Relaxed surfaces of HfSi2 (Cmcm)

Miller indices refer to the conventional cell with roughly a = 3.7 Å, b = 14.6 Å, c = 3.6 Å. A slab's termination, or an adsorbate's site, needn't be the most stable one. Unless it was free, the lattice is the bulk crystal's, which may come from another functional.

A (010) slab with Si4 beyond the crystal's formula (2 Hf and 8 Si atoms), relaxed in r2SCAN:
10
Lattice="3.6424 0 0 0 3.6555 0 0 0 26.5001" pbc="T T F"
Si 2.732 0 7.941
Si 0.911 0 9.62
Si 2.732 1.828 9.622
Hf 0.911 1.828 11.719
Si 2.732 0 12.474
Si 0.911 0 14.026
Hf 2.732 1.828 14.781
Si 2.732 0 16.88
Si 0.911 1.828 16.878
Si 0.911 0 18.559

A (010) slab with Si2 beyond the crystal's formula (4 Hf and 10 Si atoms), relaxed in r2SCAN:
14
Lattice="3.6424 0 0 0 3.6555 0 0 0 29.5938" pbc="T T F"
Si 2.732 0 7.467
Si 0.911 1.828 7.467
Hf 0.911 0 9.682
Si 2.732 1.828 10.299
Si 0.911 1.828 11.903
Hf 2.732 0 12.691
Si 0.911 0 14.796
Si 2.732 1.828 14.798
Hf 0.911 1.828 16.903
Si 2.732 0 17.691
Si 0.911 0 19.295
Hf 2.732 1.828 19.912
Si 2.732 0 22.127
Si 0.911 1.828 22.127

A (010) slab (4 Hf and 8 Si atoms), relaxed in r2SCAN:
12
Lattice="3.6424 0 0 0 3.6555 0 0 0 28.0362" pbc="T T F"
Si 0.911 0 7.699
Hf 2.732 1.828 8.287
Si 2.732 0 10.377
Si 0.911 1.828 10.384
Hf 0.911 0 12.494
Si 2.732 1.828 13.235
Si 0.911 1.828 14.802
Hf 2.732 0 15.542
Si 0.911 0 17.659
Si 2.732 1.828 17.652
Hf 0.911 1.828 19.75
Si 2.732 0 20.337

A (010) slab with Hf beyond the crystal's formula (8 Hf and 14 Si atoms), relaxed in r2SCAN:
22
Lattice="3.6424 0 0 0 7.3109 0 0 0 29.5938" pbc="T T F"
Si 2.732 5.478 8.274
Hf 0.911 3.776 9.671
Hf 0.911 7.182 9.674
Si 2.732 1.823 10.006
Si 2.732 5.477 10.591
Si 0.911 1.828 11.699
Si 0.911 5.481 12.037
Hf 2.732 0.049 12.676
Hf 2.732 3.605 12.689
Si 0.911 0.007 14.778
Si 2.732 1.821 14.816
Si 0.911 3.648 14.794
Si 2.732 5.49 14.8
Hf 0.911 1.779 16.918
Hf 0.911 5.533 16.905
Si 2.732 3.658 17.557
Si 2.732 -0.001 17.895
Si 0.911 3.662 19.003
Si 0.911 0.004 19.588
Hf 2.732 1.956 19.919
Hf 2.732 5.363 19.922
Si 0.911 3.66 21.319
